Relaxed structures: Im-3m W(100) on F-43m ZnTe(100)

4 cells of W(100) on 2 of ZnTe(100), with [010] along [001]; the film is strained by −3.7% and −3.7% in the plane and +2.9% along its normal. The learned potential PET-MAD placed the film on the substrate, for up to three pairs of terminations. DFT then relaxed up to 6 Å on each side of the interface, with the rest of the substrate held and the rest of the film rigid, and the same atoms of each slab alone.

The interface (Te12W32Zn12), relaxed in r2SCAN+rVV10:
56
Lattice="4.303 4.303 0 -4.303 4.303 0 0 0 43.2" pbc="T T F"
Zn -0.003 0.005 7.252
Te 0.002 2.439 7.3
Te 0.004 6.177 7.296
Zn -2.15 2.154 8.891
Zn -2.147 6.455 8.889
Te -2.165 4.304 10.427
Te 2.165 4.303 10.427
Zn 0 0 11.951
Zn 0 4.303 11.951
Te 0 2.151 13.473
Te 0 6.455 13.473
Zn -2.151 2.151 14.994
Zn 2.151 2.151 14.994
Te -2.151 4.303 16.515
Te 2.151 4.303 16.515
Zn 0 0 18.037
Zn 0 4.303 18.037
Te 0.002 2.152 19.546
Te 0 6.457 19.578
Zn -2.148 2.155 21.077
Zn 2.151 2.156 21.081
Te -2.139 4.308 22.737
Te 2.135 4.311 22.739
Zn -0.001 2.11 23.327
W -0.001 8.416 24.63
W -0.003 4.382 24.657
W -2.058 6.453 24.753
W 2.056 6.456 24.755
W -0.002 2.12 26.218
W -2.153 4.279 26.333
W 2.148 4.279 26.332
W -0.002 6.424 26.342
W -0.002 4.269 27.941
W -2.164 6.429 27.945
W 2.16 6.429 27.945
W -0.002 8.588 27.936
W -0.002 2.126 29.558
W -2.154 4.277 29.561
W 2.149 4.277 29.56
W -0.002 6.429 29.555
W -0.002 4.278 31.193
W -2.153 6.429 31.193
W 2.15 6.429 31.193
W -0.002 8.581 31.193
W -0.001 2.127 32.8
W -2.153 4.278 32.8
W 2.15 4.278 32.8
W -0.001 6.43 32.8
W 0.001 4.279 34.464
W -2.15 6.431 34.464
W 2.153 6.431 34.464
W 0.001 8.582 34.464
W 0.009 2.129 35.967
W -2.143 4.28 35.967
W 2.16 4.28 35.967
W 0.009 6.432 35.967

The strained slab of Im-3m W(100) alone (W32), relaxed in r2SCAN+rVV10:
32
Lattice="4.303 4.303 0 -4.303 4.303 0 0 0 25.6" pbc="T T F"
W -2.157 2.36 7.182
W 2.146 2.36 7.182
W -0.005 4.056 7.182
W -0.005 8.359 7.182
W -0.006 2.103 8.751
W -2.157 4.314 8.751
W 2.146 4.314 8.751
W -0.006 6.406 8.751
W -0.006 4.275 10.381
W -2.157 6.445 10.38
W 2.146 6.445 10.38
W -0.005 8.578 10.38
W -0.006 2.133 12.008
W -2.157 4.284 12.008
W 2.146 4.284 12.008
W -0.006 6.436 12.008
W -0.005 4.284 13.64
W -2.157 6.436 13.64
W 2.146 6.436 13.64
W -0.005 8.587 13.64
W -0.005 2.133 15.247
W -2.156 4.285 15.247
W 2.146 4.285 15.247
W -0.005 6.436 15.247
W -0.002 4.286 16.911
W -2.154 6.437 16.911
W 2.149 6.437 16.911
W -0.002 8.589 16.911
W 0.005 2.135 18.414
W -2.146 4.287 18.414
W 2.157 4.287 18.414
W 0.005 6.438 18.414

The interface (Te12W32Zn12), relaxed in r2SCAN+rVV10:
56
Lattice="4.303 4.303 0 -4.303 4.303 0 0 0 44.8" pbc="T T F"
Te 0.006 6.438 6.967
Zn -1.569 6.461 8.893
Zn 1.576 6.464 8.898
Te -2.152 4.312 10.289
Te 2.153 4.307 10.287
Zn 0 0.021 11.828
Zn 0.001 4.281 11.825
Te 0 2.151 13.339
Te 0 6.455 13.339
Zn -2.151 2.151 14.861
Zn 2.151 2.151 14.861
Te -2.151 4.303 16.382
Te 2.151 4.303 16.382
Zn 0 0 17.903
Zn 0 4.303 17.903
Te 0 2.151 19.425
Te 0 6.455 19.425
Zn -2.12 2.152 20.901
Zn 2.115 2.153 20.99
Te -2.206 4.231 22.488
Te 2.095 4.378 22.489
Zn -0.159 5.035 24.067
Zn -0.155 7.88 24.063
Te 0.963 2.155 24.982
W -0.822 6.463 26.302
W -1.395 2.152 26.544
W -3.275 4.192 26.549
W 1.032 4.421 26.548
W 1.038 2.156 28.031
W -1.116 4.303 28.114
W 3.187 4.313 28.117
W 1.006 6.459 28.231
W -1.116 2.157 29.749
W -1.141 6.46 29.747
W -3.273 4.324 29.756
W 1.029 4.293 29.756
W 1.028 2.157 31.378
W -1.122 4.311 31.381
W 3.181 4.306 31.381
W 1.032 6.46 31.39
W -1.121 2.157 33.014
W -3.273 4.308 33.014
W 1.03 4.308 33.014
W -1.121 6.46 33.014
W 1.03 2.157 34.622
W -1.121 4.309 34.622
W 3.182 4.309 34.622
W 1.03 6.46 34.622
W -1.118 2.159 36.286
W -3.27 4.31 36.286
W 1.033 4.31 36.286
W -1.118 6.462 36.286
W 1.041 2.159 37.789
W -1.111 4.311 37.789
W 3.192 4.311 37.789
W 1.041 6.462 37.789
